Relaxed structures from a DFT study of Al(acac)Cl2 adsorbed on Al/Sc-terminated Al3Sc(111)

They can include metastable forms and reference structures, such as a clean host or a free molecule. Learned potentials proposed many of the starting structures, and made any amorphous part.

A slab (Al85C5Cl2H7O2Sc28), relaxed in rev-vdW-DF2 with the first 56 atoms held:
129
Lattice="15.3199 0 0 -7.66 13.2674 0 0 0 25" pbc="T T F"
Sc 0 0 6
Al 7.66 0 6
Al 2.736 0.948 6
Al 10.396 0.948 6
Sc 5.471 1.895 6
Al 13.131 1.895 6
Al 0.547 2.843 6
Al 8.207 2.843 6
Al 3.283 3.791 6
Sc 10.943 3.791 6
Al -1.641 4.738 6
Al 6.019 4.738 6
Sc 1.094 5.686 6
Al 8.754 5.686 6
Al -3.83 6.634 6
Al 3.83 6.634 6
Al -1.094 7.581 6
Sc 6.566 7.581 6
Al 1.641 8.529 6
Al 9.301 8.529 6
Sc -3.283 9.477 6
Al 4.377 9.477 6
Al -0.547 10.424 6
Al 7.113 10.424 6
Al -5.471 11.372 6
Sc 2.189 11.372 6
Al -2.736 12.32 6
Al 4.924 12.32 6
Al 6.019 0.316 8.364
Al 13.678 0.316 8.364
Al 1.094 1.264 8.364
Sc 8.754 1.264 8.364
Al 3.83 2.211 8.364
Al 11.49 2.211 8.364
Sc -1.094 3.159 8.364
Al 6.566 3.159 8.364
Al 1.641 4.107 8.364
Al 9.301 4.107 8.364
Sc 4.377 5.054 8.364
Al 12.037 5.054 8.364
Al -0.547 6.002 8.364
Al 7.113 6.002 8.364
Al 2.189 6.95 8.364
Sc 9.848 6.95 8.364
Al -2.736 7.897 8.364
Al 4.924 7.897 8.364
Sc 0 8.845 8.364
Al 7.66 8.845 8.364
Al -4.924 9.793 8.364
Al 2.736 9.793 8.364
Al -2.189 10.74 8.364
Sc 5.471 10.74 8.364
Al 0.547 11.688 8.364
Al 8.207 11.688 8.364
Sc -4.377 12.636 8.364
Al 3.283 12.636 8.364
Al 4.345 0.638 10.747
Sc 12.049 0.638 10.71
Al 7.117 1.598 10.725
Sc 2.186 2.537 10.728
Sc 7.665 4.415 10.743
Al 0.537 7.271 10.731
Al -1.673 9.158 10.726
Al 6.036 9.17 10.739
Sc 8.751 10.108 10.713
Sc -1.112 12.029 10.688
Al -0.552 1.605 10.775
Al 9.833 2.493 10.785
Al 4.911 3.517 10.768
Al 12.619 3.472 10.775
Al -0.027 4.387 10.763
Al 2.773 5.37 10.765
Al 10.389 5.393 10.778
Sc -2.182 6.329 10.753
Al 5.456 6.292 10.781
Al 8.255 7.255 10.777
Al -4.393 8.209 10.805
Sc 3.284 8.227 10.759
Al -3.849 11.067 10.806
Al 3.838 11.072 10.796
Al 6.537 11.97 10.792
Al -5.984 12.949 10.784
Al 1.634 12.96 10.842
Al 1.064 10.089 10.853
Sc 5.473 1.901 13.041
Sc 1.099 5.65 13.031
Al -0.651 10.444 13.043
Sc 0.004 0.006 13.07
Sc 10.95 3.782 13.068
Sc 6.6 7.566 13.063
Al 4.572 9.504 13.101
Al -2.793 12.354 13.125
Al 7.63 0.053 13.164
Al 10.411 0.964 13.215
Al 3.849 6.59 13.248
Al 11.448 6.59 13.215
Al -0.987 7.621 13.177
Al 1.655 8.389 13.221
Al 9.3 8.495 13.24
Al -5.491 11.406 13.246
Al 2.736 0.94 13.255
Al 13.152 1.907 13.256
Al 0.53 2.841 13.276
Al 8.221 2.796 13.276
Al 3.304 3.797 13.274
Al -1.637 4.712 13.28
Al 6.01 4.733 13.289
Al 8.776 5.69 13.281
Sc -3.281 9.478 13.254
Al 7.15 10.431 13.282
Sc 2.208 11.31 13.255
Al 4.956 12.312 13.254
O 0.283 11.694 14.246
O 1.979 9.632 14.583
Al -2.227 11.367 15.541
C -0.16 11.565 15.687
Cl -2.999 9.269 15.858
C 1.426 9.538 15.859
H 7.354 0.465 15.988
H 1.779 7.438 16.145
C 0.496 10.397 16.32
C 0.212 12.856 16.412
H 1.302 13.032 16.37
C 1.985 8.4 16.649
H 3.082 8.488 16.727
Cl -3.236 12.582 16.999
H 0.174 10.229 17.352
H -0.087 12.783 17.467
H 1.555 8.364 17.657

A slab (Al85C5Cl2H7O2Sc28), relaxed in rev-vdW-DF2 with the first 56 atoms held:
129
Lattice="15.3199 0 0 -7.66 13.2674 0 0 0 25" pbc="T T F"
Sc 0 0 6
Al 7.66 0 6
Al 2.736 0.948 6
Al 10.396 0.948 6
Sc 5.471 1.895 6
Al 13.131 1.895 6
Al 0.547 2.843 6
Al 8.207 2.843 6
Al 3.283 3.791 6
Sc 10.943 3.791 6
Al -1.641 4.738 6
Al 6.019 4.738 6
Sc 1.094 5.686 6
Al 8.754 5.686 6
Al -3.83 6.634 6
Al 3.83 6.634 6
Al -1.094 7.581 6
Sc 6.566 7.581 6
Al 1.641 8.529 6
Al 9.301 8.529 6
Sc -3.283 9.477 6
Al 4.377 9.477 6
Al -0.547 10.424 6
Al 7.113 10.424 6
Al -5.471 11.372 6
Sc 2.189 11.372 6
Al -2.736 12.32 6
Al 4.924 12.32 6
Al 6.019 0.316 8.364
Al 13.678 0.316 8.364
Al 1.094 1.264 8.364
Sc 8.754 1.264 8.364
Al 3.83 2.211 8.364
Al 11.49 2.211 8.364
Sc -1.094 3.159 8.364
Al 6.566 3.159 8.364
Al 1.641 4.107 8.364
Al 9.301 4.107 8.364
Sc 4.377 5.054 8.364
Al 12.037 5.054 8.364
Al -0.547 6.002 8.364
Al 7.113 6.002 8.364
Al 2.189 6.95 8.364
Sc 9.848 6.95 8.364
Al -2.736 7.897 8.364
Al 4.924 7.897 8.364
Sc 0 8.845 8.364
Al 7.66 8.845 8.364
Al -4.924 9.793 8.364
Al 2.736 9.793 8.364
Al -2.189 10.74 8.364
Sc 5.471 10.74 8.364
Al 0.547 11.688 8.364
Al 8.207 11.688 8.364
Sc -4.377 12.636 8.364
Al 3.283 12.636 8.364
Sc 12.04 0.629 10.731
Sc 2.195 2.522 10.743
Sc 7.659 4.419 10.721
Sc -2.182 6.311 10.717
Sc 3.269 8.208 10.704
Sc 8.741 10.102 10.715
Sc -1.074 12.01 10.704
Al 6.563 12.036 10.74
Al 4.374 0.602 10.767
Al -0.549 1.601 10.796
Al 7.16 1.58 10.775
Al 9.835 2.507 10.777
Al 4.913 3.499 10.781
Al 12.627 3.463 10.782
Al -0.017 4.392 10.783
Al 2.769 5.361 10.783
Al 10.387 5.4 10.79
Al 5.45 6.297 10.78
Al 8.215 7.249 10.785
Al 0.537 7.288 10.779
Al -4.373 8.205 10.797
Al -1.61 9.155 10.782
Al 6 9.173 10.791
Al 1.071 10.081 10.78
Al 3.869 11.045 10.782
Al -3.816 11.072 10.777
Al -6.009 12.971 10.763
Al 1.64 12.982 10.775
Al -5.455 11.389 13.004
Sc 5.489 1.907 13.068
Sc 10.955 3.771 13.069
Sc 1.099 5.682 13.074
Sc 6.543 7.565 13.113
Sc -3.246 9.488 13.141
Al 7.031 10.455 13.088
Sc 2.177 11.375 13.061
Al 13.142 1.925 13.245
Al 8.781 5.67 13.242
Al 11.497 6.604 13.229
Al 9.324 8.461 13.22
Al 4.322 9.486 13.196
Al -0.52 10.413 13.249
Al 4.91 12.263 13.232
Al -2.693 12.361 13.174
Sc -7.633 13.246 13.212
Al 7.684 0.022 13.253
Al 2.784 0.936 13.266
Al 10.386 0.948 13.276
Al 8.222 2.825 13.263
Al 0.53 2.87 13.259
Al 3.303 3.818 13.274
Al -1.629 4.716 13.265
Al 6.001 4.734 13.262
Al 3.82 6.611 13.255
Al -1.06 7.589 13.268
Al 1.619 8.53 13.251
O -5.095 9.879 14.232
O 7.735 8.979 14.318
Al -5.624 12.472 15.477
C -5.268 10.391 15.638
C 7.839 9.111 15.724
H -3.117 10.618 15.893
Cl 7.558 12.976 15.875
H 5.742 8.936 16.131
H 6.64 7.402 16.22
C 8.892 9.736 16.279
C 6.699 8.484 16.446
H -3.761 9.008 16.383
C -3.966 10.095 16.37
Cl 3.258 0.282 16.873
H 8.881 9.804 17.371
H -4.013 10.452 17.409
H 6.802 8.601 17.532

A slab (Al85C5Cl2H7O2Sc28), relaxed in rev-vdW-DF2 with the first 56 atoms held:
129
Lattice="15.3199 0 0 -7.66 13.2674 0 0 0 25" pbc="T T F"
Sc 0 0 6
Al 7.66 0 6
Al 2.736 0.948 6
Al 10.396 0.948 6
Sc 5.471 1.895 6
Al 13.131 1.895 6
Al 0.547 2.843 6
Al 8.207 2.843 6
Al 3.283 3.791 6
Sc 10.943 3.791 6
Al -1.641 4.738 6
Al 6.019 4.738 6
Sc 1.094 5.686 6
Al 8.754 5.686 6
Al -3.83 6.634 6
Al 3.83 6.634 6
Al -1.094 7.581 6
Sc 6.566 7.581 6
Al 1.641 8.529 6
Al 9.301 8.529 6
Sc -3.283 9.477 6
Al 4.377 9.477 6
Al -0.547 10.424 6
Al 7.113 10.424 6
Al -5.471 11.372 6
Sc 2.189 11.372 6
Al -2.736 12.32 6
Al 4.924 12.32 6
Al 6.019 0.316 8.364
Al 13.678 0.316 8.364
Al 1.094 1.264 8.364
Sc 8.754 1.264 8.364
Al 3.83 2.211 8.364
Al 11.49 2.211 8.364
Sc -1.094 3.159 8.364
Al 6.566 3.159 8.364
Al 1.641 4.107 8.364
Al 9.301 4.107 8.364
Sc 4.377 5.054 8.364
Al 12.037 5.054 8.364
Al -0.547 6.002 8.364
Al 7.113 6.002 8.364
Al 2.189 6.95 8.364
Sc 9.848 6.95 8.364
Al -2.736 7.897 8.364
Al 4.924 7.897 8.364
Sc 0 8.845 8.364
Al 7.66 8.845 8.364
Al -4.924 9.793 8.364
Al 2.736 9.793 8.364
Al -2.189 10.74 8.364
Sc 5.471 10.74 8.364
Al 0.547 11.688 8.364
Al 8.207 11.688 8.364
Sc -4.377 12.636 8.364
Al 3.283 12.636 8.364
Sc 12.045 0.623 10.719
Sc 2.195 2.532 10.718
Al 0.015 4.416 10.724
Sc 7.63 4.4 10.683
Al -4.402 8.222 10.744
Sc 3.275 8.221 10.725
Sc 8.779 10.121 10.729
Sc -1.085 12.012 10.73
Al 4.361 0.611 10.776
Al -0.559 1.63 10.79
Al 7.148 1.564 10.78
Al 9.847 2.518 10.799
Al 4.906 3.501 10.774
Al 12.585 3.468 10.786
Al 2.777 5.369 10.771
Al 10.364 5.393 10.819
Sc -2.216 6.337 10.79
Al 5.442 6.312 10.793
Al 8.187 7.244 10.758
Al 0.532 7.306 10.775
Al -1.607 9.179 10.768
Al 6.026 9.168 10.811
Al 1.068 10.087 10.781
Al 3.873 11.048 10.79
Al -3.815 11.101 10.751
Al 6.549 11.976 10.783
Al -5.984 12.964 10.771
Al 1.637 12.99 10.784
Al 8.599 5.6 13.031
Sc 0.002 0.017 13.068
Sc 5.47 1.885 13.069
Al -1.467 4.622 13.058
Sc 1.123 5.685 13.051
Al 9.199 8.553 13.063
Sc -3.292 9.495 13.086
Sc 2.184 11.385 13.07
Al 8.207 2.791 13.22
Sc 10.957 3.823 13.224
Al 5.948 4.706 13.207
Al -3.781 6.639 13.171
Al 3.817 6.601 13.23
Al -1.032 7.624 13.214
Al 4.354 9.528 13.24
Al 7.087 10.478 13.237
Al -5.444 11.48 13.163
Al 7.676 0.02 13.265
Al 2.754 0.948 13.265
Al 10.381 0.955 13.268
Al 13.149 1.888 13.25
Al 0.579 2.826 13.29
Al 3.296 3.802 13.266
Sc 6.546 7.581 13.269
Al 1.624 8.548 13.278
Al -0.544 10.419 13.275
Al -2.739 12.332 13.28
Al 4.921 12.313 13.275
O 10.677 8.014 14.192
O 11.564 5.377 14.581
Al 8.577 6.528 15.485
C 10.27 7.712 15.667
H 9.237 9.63 15.832
C 11.892 5.795 15.859
Cl 6.725 7.745 15.889
H -1.536 4.792 16.05
C -3.976 6.933 16.332
C 10.039 9.058 16.327
H -4.363 9.674 16.334
C -2.495 4.895 16.587
H 12.385 3.885 16.659
Cl 8.56 4.865 16.847
H -3.695 7.241 17.342
H 9.726 8.902 17.371
H -2.3 5.268 17.6
